Relaxed structures from a DFT study of a Ge dangling bond (backed by three Ge) near the interface of nitrided GeO2 on Ge(001)

They can include metastable forms and reference structures, such as a clean host or a free molecule. Learned potentials proposed many of the starting structures, and made any amorphous part.

A periodic cell (Ge125H3N8O56, net moment 1 μB), relaxed in HSE06:
192
Lattice="11.3532 0 0 0 11.3532 0 0.4159 -0.037 28.0251" pbc="T T T"
O 5.529 0.032 0.168
O 5.654 5.474 0.219
O 0.13 6.229 0.225
Ge 6.947 6.558 0.801
Ge 4.528 10.045 0.783
Ge 1.192 0.938 0.86
Ge 4.471 4.402 1.011
Ge 1.503 7.084 1.035
Ge 10.655 10.591 0.966
Ge 9.555 3.563 1.067
Ge 7.702 1.927 1.207
Ge 5.891 8.454 2.08
Ge 0.169 2.727 2.221
Ge 8.629 5.53 2.247
Ge 2.957 11.268 2.244
Ge 8.798 0.067 2.323
Ge 0.171 8.691 2.267
Ge 5.811 2.856 2.384
Ge 2.945 5.674 2.392
Ge 10.069 7.103 3.551
Ge 7.319 9.872 3.556
Ge 4.378 1.357 3.662
Ge 1.539 4.173 3.679
Ge 4.44 7.152 3.664
Ge 10.151 1.431 3.819
Ge 7.222 4.272 3.816
Ge 1.618 9.918 3.791
Ge 0.125 5.665 5.023
Ge 5.865 11.284 5.011
Ge 2.973 2.781 5.104
Ge 5.816 5.733 5.143
Ge 3.042 8.499 5.15
Ge 8.681 8.481 5.053
Ge 0.198 -0.007 5.185
Ge 8.681 2.844 5.169
Ge 7.254 1.362 6.489
Ge 4.394 4.245 6.495
Ge 10.097 4.289 6.535
Ge 1.581 7.036 6.483
Ge 7.259 7.129 6.538
Ge 4.463 9.93 6.526
Ge 10.1 9.895 6.512
Ge 1.589 1.41 6.59
Ge 5.83 2.809 7.882
Ge 2.987 5.643 7.941
Ge 8.68 5.702 7.931
Ge 0.177 8.47 7.901
Ge 3.03 11.331 7.942
Ge 8.681 11.328 7.927
Ge 0.153 2.852 7.959
Ge 5.847 8.521 7.973
Ge 4.431 1.407 9.336
Ge 7.243 4.256 9.29
Ge 10.112 7.097 9.349
Ge 1.609 9.876 9.33
Ge 10.079 1.418 9.372
Ge 1.581 4.24 9.382
Ge 4.408 7.075 9.372
Ge 7.278 9.936 9.369
Ge 5.849 0.007 10.75
Ge 0.181 11.296 10.722
Ge 3.013 2.798 10.76
Ge 8.633 2.887 10.751
Ge 5.851 5.641 10.757
Ge 0.17 5.687 10.763
Ge 3.001 8.491 10.82
Ge 8.693 8.508 10.762
Ge 1.614 1.329 12.144
Ge 7.189 1.485 12.162
Ge 4.436 4.209 12.173
Ge 10.056 4.328 12.163
Ge 1.565 7.057 12.242
Ge 7.28 7.081 12.167
Ge 4.478 9.933 12.195
Ge 10.127 9.9 12.177
Ge 8.667 0.068 13.442
Ge 11.467 2.785 13.4
Ge 3.03 5.589 13.583
Ge 5.895 8.489 13.604
Ge 3.077 11.333 13.632
Ge 5.769 2.807 13.706
Ge 8.684 5.763 13.675
Ge 11.468 8.453 13.674
Ge 1.518 4.092 14.836
Ge 10.055 1.471 14.874
Ge 7.343 10.032 14.905
Ge 7.298 4.244 15.01
Ge 4.459 7.033 14.978
Ge 1.641 9.876 14.97
Ge 4.371 1.379 15.241
Ge 9.977 7.206 15.281
Ge 11.563 0.071 16.141
Ge 0.319 5.678 16.215
Ge 2.745 8.113 16.316
Ge 8.804 2.938 16.389
Ge 6.015 5.789 16.396
Ge 2.503 2.542 16.497
Ge 9.041 9.267 16.503
Ge 5.973 11.295 16.487
O 1.647 6.772 16.555
O 7.206 7.031 16.901
N 1.231 1.301 17.169
N 10.457 10.296 17.16
O 4.985 10.219 17.498
O 11.504 4.708 17.718
Ge 7.258 1.636 17.76
O 5.332 5.253 17.936
O 5.706 2.492 18.02
N 2.928 3.598 18.003
O 3.186 8.248 18.009
N 8.078 9.39 18.111
Ge 7.311 7.783 18.494
Ge 4.669 3.773 18.58
Ge 4.538 9.041 18.708
Ge 1.548 0.636 18.82
Ge 1.505 4.437 18.818
Ge 11.085 9.628 18.767
O 1.361 10.247 18.783
O 11.178 7.894 18.889
O 5.729 7.872 19.172
O 3.196 0.943 19.272
N 8.168 1.137 19.32
O 1.831 5.985 19.543
O 8.345 6.824 19.471
Ge 8.415 10.634 19.477
O 8.544 4.023 19.822
O 10.026 10.226 20.031
O 0.432 0.963 20.11
O 0.897 3.608 20.217
Ge 0.467 6.88 20.166
O 4.115 9.712 20.246
O 4.802 3.778 20.325
Ge 3.897 0.019 20.582
Ge 8.44 2.447 20.629
Ge 8.845 5.592 20.559
O 7.222 10.121 20.623
O 5.378 0.878 20.834
O 10.544 5.875 20.831
Ge 11.617 2.322 21.167
Ge 5.376 2.53 21.411
O 1.155 7.838 21.435
O 9.917 2.363 21.582
O 7.085 2.684 21.758
O 2.877 0.104 21.976
O 7.966 5.693 22.072
Ge 7.306 9.991 22.354
O 8.208 8.496 22.55
O 1.224 2.26 22.64
O 4.189 2.576 22.716
Ge 2.784 1.534 22.972
O 5.711 7.338 22.981
H 5.924 10.032 22.957
O 8.335 11.271 23.003
Ge 7.437 7.033 23.052
Ge 1.508 7.435 23.083
O 1.632 5.668 23.299
O 3.056 8.11 23.533
O 11.548 8.279 23.89
Ge 4.479 7.343 24.209
O 2.955 0.901 24.578
O 4.182 5.66 24.586
Ge 8.595 0.025 24.728
Ge 2.522 5.146 24.746
O 7.75 6.835 24.732
O 9.392 1.531 25.123
H 7.173 4.073 25.239
Ge 11.083 9.362 25.171
O 9.414 9.892 25.191
O 0.485 10.945 25.186
O 2.624 3.485 25.27
O 6.972 -0.032 25.438
N 8.109 4.186 25.601
O 10.344 5.874 25.707
O 4.905 8.191 25.682
Ge 2.05 0.033 25.792
Ge 8.603 5.883 25.891
O 1.794 6.248 25.872
O 2.668 9.806 26.146
O 5.025 1.902 26.181
Ge 8.894 2.735 26.317
Ge 3.43 2.561 26.574
Ge 11.617 6.646 26.583
O 11.358 8.383 26.601
Ge 6.359 0.924 26.775
Ge 3.893 8.859 26.959
N 2.243 1.248 27.139
O 10.207 3.375 27.302
N 7.754 1.855 27.422
O 8.31 6.793 27.362
H 10.486 10.27 27.619
O 3.718 3.696 27.871
O 3.091 7.583 27.855

A periodic cell (Ge125H3N8O56, charge -1), relaxed in HSE06:
192
Lattice="11.3532 0 0 0 11.3532 0 0.4159 -0.037 28.0251" pbc="T T T"
O 5.528 0.03 0.167
O 5.649 5.474 0.22
O 0.129 6.229 0.224
Ge 6.944 6.556 0.805
Ge 4.526 10.044 0.784
Ge 1.189 0.937 0.86
Ge 4.468 4.4 1.015
Ge 1.5 7.085 1.039
Ge 10.651 10.59 0.967
Ge 9.551 3.563 1.073
Ge 7.698 1.927 1.21
Ge 5.887 8.452 2.083
Ge 0.165 2.725 2.225
Ge 2.954 11.268 2.246
Ge 8.794 0.065 2.325
Ge 8.623 5.529 2.255
Ge 0.165 8.69 2.27
Ge 5.807 2.855 2.389
Ge 2.942 5.673 2.395
Ge 10.064 7.102 3.558
Ge 7.316 9.871 3.561
Ge 4.373 1.356 3.667
Ge 1.534 4.172 3.683
Ge 4.436 7.15 3.668
Ge 10.146 1.428 3.824
Ge 7.216 4.269 3.822
Ge 1.613 9.918 3.793
Ge 0.12 5.663 5.03
Ge 5.861 11.283 5.017
Ge 2.969 2.78 5.11
Ge 8.676 8.48 5.06
Ge 8.676 2.84 5.175
Ge 5.811 5.731 5.151
Ge 3.036 8.497 5.153
Ge 0.194 11.343 5.19
Ge 7.249 1.359 6.498
Ge 4.388 4.242 6.504
Ge 10.09 4.285 6.54
Ge 1.577 7.034 6.489
Ge 7.255 7.126 6.545
Ge 4.459 9.928 6.53
Ge 10.097 9.892 6.52
Ge 1.584 1.407 6.596
Ge 5.825 2.805 7.893
Ge 2.98 5.64 7.95
Ge 8.675 5.698 7.94
Ge 0.173 8.465 7.911
Ge 3.027 11.328 7.948
Ge 8.678 11.324 7.936
Ge 0.147 2.85 7.964
Ge 5.842 8.519 7.979
Ge 4.423 1.404 9.347
Ge 7.239 4.252 9.301
Ge 1.606 9.874 9.337
Ge 10.075 1.416 9.382
Ge 1.571 4.237 9.389
Ge 4.405 7.073 9.379
Ge 10.108 7.09 9.359
Ge 7.273 9.931 9.377
Ge 0.18 11.293 10.731
Ge 5.85 0.008 10.758
Ge 3 2.797 10.769
Ge 8.63 2.884 10.766
Ge 5.843 5.639 10.765
Ge 0.16 5.677 10.779
Ge 2.998 8.488 10.829
Ge 8.691 8.502 10.77
Ge 1.599 1.335 12.162
Ge 7.189 1.478 12.178
Ge 4.43 4.201 12.178
Ge 10.052 4.318 12.191
Ge 1.56 7.052 12.249
Ge 7.283 7.068 12.176
Ge 4.478 9.931 12.201
Ge 10.115 9.904 12.182
Ge 11.428 2.749 13.444
Ge 8.692 0.086 13.463
Ge 3.078 -0.014 13.635
Ge 3.024 5.58 13.591
Ge 5.901 8.486 13.605
Ge 5.78 2.829 13.712
Ge 8.647 5.725 13.704
Ge 11.456 8.449 13.671
Ge 1.5 4.084 14.843
Ge 7.337 10.045 14.896
Ge 9.951 1.532 14.967
Ge 4.476 7.019 14.975
Ge 1.624 9.89 14.954
Ge 7.348 4.145 15.075
Ge 4.394 1.376 15.235
Ge 9.971 7.189 15.278
Ge 11.536 0.098 16.112
Ge 0.321 5.677 16.238
Ge 2.751 8.125 16.281
Ge 6.05 5.755 16.377
Ge 6.027 -0.013 16.507
Ge 2.52 2.541 16.489
O 1.657 6.783 16.527
Ge 9.044 9.265 16.482
Ge 9.042 3.203 16.602
O 7.235 7.004 16.901
N 10.47 10.283 17.143
N 1.248 1.294 17.152
O 5.012 10.283 17.529
Ge 7.354 1.729 17.674
O 11.557 4.77 17.783
O 5.356 5.248 17.93
O 5.73 2.462 18.034
N 2.961 3.599 17.995
O 3.194 8.285 17.972
N 8.083 9.389 18.093
Ge 7.318 7.784 18.479
Ge 4.708 3.757 18.562
Ge 4.549 9.063 18.681
Ge 1.541 0.64 18.806
Ge 1.574 4.457 18.84
Ge 11.088 9.624 18.75
O 1.36 10.25 18.806
O 11.196 7.888 18.878
O 5.729 7.881 19.142
O 3.175 0.958 19.301
N 8.187 1.147 19.289
Ge 8.419 10.652 19.445
O 8.333 6.863 19.519
O 1.888 6.006 19.582
O 8.524 4.041 19.823
O 10.023 10.216 20.013
O 0.4 0.999 20.07
Ge 0.485 6.878 20.153
O 4.106 9.7 20.233
O 0.993 3.623 20.255
O 4.815 3.768 20.315
Ge 3.889 0.004 20.578
Ge 8.447 2.445 20.6
Ge 8.855 5.6 20.557
O 7.238 10.127 20.606
O 5.374 0.853 20.847
O 10.562 5.863 20.808
Ge 11.628 2.342 21.15
Ge 5.384 2.513 21.391
O 1.132 7.849 21.44
O 9.928 2.411 21.563
O 7.093 2.664 21.743
O 2.885 0.076 21.991
O 8.002 5.702 22.092
Ge 7.313 10.006 22.332
O 1.219 2.23 22.636
O 8.214 8.514 22.565
O 4.191 2.566 22.701
H 5.93 10.044 22.936
Ge 2.788 1.524 22.957
O 5.719 7.339 22.981
O 8.339 11.28 23.002
Ge 7.449 7.044 23.05
Ge 1.506 7.438 23.077
O 1.629 5.672 23.302
O 3.057 8.107 23.528
O 11.553 8.276 23.904
Ge 4.483 7.345 24.202
O 2.953 0.918 24.58
O 4.183 5.663 24.584
Ge 8.593 0.026 24.724
Ge 2.522 5.152 24.745
O 7.75 6.843 24.736
O 9.39 1.53 25.129
H 7.193 4.076 25.194
Ge 11.082 9.365 25.175
O 9.414 9.895 25.197
O 0.484 10.948 25.188
O 2.619 3.495 25.277
O 6.972 -0.032 25.44
N 8.112 4.189 25.598
O 10.346 5.881 25.707
O 4.902 8.19 25.68
Ge 2.052 0.038 25.786
Ge 8.603 5.886 25.889
O 1.796 6.253 25.875
O 2.673 9.812 26.137
O 5.023 1.902 26.182
Ge 8.89 2.738 26.319
Ge 3.427 2.562 26.572
Ge 11.619 6.651 26.583
O 11.357 8.387 26.607
Ge 6.357 0.926 26.776
Ge 3.892 8.862 26.956
N 2.24 1.249 27.138
O 10.199 3.381 27.306
N 7.749 1.86 27.425
O 8.31 6.787 27.366
H 10.481 10.276 27.619
O 3.717 3.693 27.872
O 3.083 7.592 27.855

A periodic cell (Ge125H3N8O56, charge +1), relaxed in HSE06:
192
Lattice="11.3532 0 0 0 11.3532 0 0.4159 -0.037 28.0251" pbc="T T T"
O 5.533 0.038 0.17
O 5.66 5.474 0.217
O 0.131 6.233 0.228
Ge 6.951 6.562 0.795
Ge 4.534 10.049 0.78
Ge 1.196 0.939 0.858
Ge 4.475 4.405 1.009
Ge 1.507 7.085 1.033
Ge 10.658 10.592 0.965
Ge 9.562 3.564 1.061
Ge 7.707 1.93 1.202
Ge 5.896 8.457 2.076
Ge 0.175 2.73 2.217
Ge 8.636 5.533 2.239
Ge 2.963 11.27 2.241
Ge 8.803 0.072 2.322
Ge 0.178 8.694 2.266
Ge 5.817 2.859 2.382
Ge 2.95 5.677 2.39
Ge 10.074 7.105 3.546
Ge 7.324 9.874 3.552
Ge 4.383 1.359 3.659
Ge 1.545 4.175 3.675
Ge 4.446 7.155 3.66
Ge 10.159 1.435 3.817
Ge 7.232 4.276 3.811
Ge 1.625 9.921 3.789
Ge 0.133 5.667 5.018
Ge 8.687 8.483 5.046
Ge 5.87 11.285 5.008
Ge 2.979 2.783 5.099
Ge 5.824 5.736 5.136
Ge 3.05 8.502 5.147
Ge 0.205 -0.005 5.18
Ge 8.69 2.847 5.167
Ge 7.26 1.365 6.483
Ge 4.401 4.247 6.487
Ge 10.11 4.293 6.535
Ge 1.586 7.039 6.479
Ge 7.266 7.132 6.532
Ge 4.47 9.931 6.526
Ge 10.105 9.898 6.504
Ge 1.597 1.411 6.586
Ge 5.836 2.811 7.872
Ge 2.997 5.644 7.933
Ge 8.686 5.706 7.925
Ge 0.183 8.476 7.893
Ge 3.035 11.331 7.94
Ge 8.687 11.33 7.918
Ge 0.166 2.852 7.959
Ge 5.855 8.519 7.972
Ge 4.44 1.409 9.328
Ge 7.247 4.26 9.278
Ge 10.117 7.106 9.342
Ge 1.611 9.878 9.326
Ge 10.084 1.419 9.364
Ge 1.599 4.244 9.381
Ge 4.412 7.075 9.369
Ge 7.286 9.941 9.364
Ge 5.848 0.001 10.744
Ge 8.636 2.891 10.736
Ge 0.183 11.3 10.716
Ge 3.035 2.794 10.764
Ge 5.861 5.642 10.752
Ge 0.182 5.697 10.75
Ge 3.003 8.49 10.815
Ge 8.696 8.514 10.76
Ge 1.624 1.325 12.133
Ge 7.192 1.491 12.149
Ge 10.059 4.335 12.136
Ge 4.453 4.217 12.183
Ge 1.573 7.056 12.238
Ge 7.279 7.09 12.16
Ge 4.477 9.931 12.192
Ge 10.146 9.895 12.18
Ge 8.642 0.047 13.425
Ge 11.492 2.814 13.364
Ge 3.035 5.591 13.585
Ge 8.717 5.79 13.649
Ge 5.888 8.486 13.603
Ge 3.072 11.324 13.63
Ge 5.774 2.768 13.725
Ge 11.485 8.451 13.681
Ge 10.12 1.444 14.816
Ge 1.52 4.101 14.835
Ge 7.331 10.024 14.912
Ge 7.279 4.328 14.986
Ge 4.438 7.048 14.979
Ge 1.651 9.87 14.989
Ge 4.335 1.373 15.254
Ge 9.979 7.221 15.281
Ge 11.57 0.052 16.166
Ge 8.588 2.717 16.188
Ge 0.311 5.686 16.202
Ge 5.97 5.818 16.416
Ge 2.741 8.11 16.355
Ge 2.476 2.545 16.508
Ge 9.027 9.267 16.516
Ge 5.908 11.246 16.479
O 1.639 6.767 16.564
O 7.156 7.065 16.897
N 1.205 1.308 17.186
N 10.438 10.301 17.169
O 4.967 10.133 17.481
O 11.466 4.68 17.677
Ge 7.167 1.567 17.817
O 5.295 5.264 17.946
O 5.69 2.533 17.992
N 2.894 3.591 18.017
O 3.184 8.193 18.051
N 8.07 9.385 18.125
Ge 7.303 7.778 18.507
Ge 4.631 3.785 18.595
Ge 4.528 9.003 18.747
O 1.358 10.237 18.744
Ge 1.556 0.625 18.828
Ge 1.448 4.421 18.81
Ge 11.08 9.625 18.774
O 11.168 7.894 18.898
O 3.219 0.912 19.233
O 5.738 7.858 19.224
N 8.161 1.135 19.319
O 8.364 6.766 19.396
O 1.788 5.96 19.537
Ge 8.412 10.624 19.493
O 8.572 4.006 19.823
O 10.028 10.237 20.037
O 0.484 0.916 20.158
O 0.778 3.581 20.166
Ge 0.454 6.883 20.185
O 4.79 3.781 20.332
O 4.119 9.715 20.266
Ge 3.905 0.028 20.583
Ge 8.439 2.445 20.643
Ge 8.839 5.588 20.556
O 7.209 10.137 20.631
O 5.382 0.902 20.808
O 10.527 5.895 20.86
Ge 11.609 2.294 21.181
Ge 5.375 2.54 21.425
O 1.173 7.838 21.434
O 9.908 2.297 21.591
O 7.084 2.693 21.76
O 2.88 0.132 21.966
O 7.923 5.693 22.04
Ge 7.303 9.986 22.366
O 8.202 8.485 22.52
O 1.238 2.294 22.635
O 4.199 2.582 22.731
Ge 2.787 1.548 22.985
Ge 7.426 7.031 23.046
O 5.704 7.346 22.983
H 5.92 10.027 22.966
O 8.333 11.266 23.003
Ge 1.509 7.44 23.091
O 1.634 5.672 23.299
O 3.055 8.118 23.54
O 11.544 8.287 23.881
Ge 4.476 7.347 24.215
O 2.955 0.897 24.578
O 4.182 5.663 24.588
Ge 8.596 0.028 24.73
Ge 2.523 5.147 24.748
O 7.766 6.837 24.718
O 9.393 1.536 25.116
Ge 11.081 9.363 25.171
O 9.413 9.892 25.188
O 0.484 10.946 25.187
O 2.63 3.482 25.263
H 7.152 4.078 25.288
O 6.973 -0.029 25.436
N 8.106 4.189 25.603
O 10.347 5.869 25.708
O 4.909 8.195 25.685
Ge 2.049 0.032 25.796
Ge 8.606 5.885 25.888
O 1.794 6.247 25.874
O 5.027 1.904 26.18
O 2.667 9.807 26.152
Ge 8.897 2.739 26.314
Ge 3.433 2.563 26.574
Ge 11.617 6.645 26.584
O 11.358 8.382 26.598
Ge 6.361 0.927 26.774
Ge 3.896 8.861 26.96
N 2.245 1.25 27.139
O 10.215 3.371 27.299
N 7.758 1.857 27.42
O 8.307 6.803 27.354
H 10.48 10.262 27.623
O 3.72 3.697 27.872
O 3.099 7.582 27.857
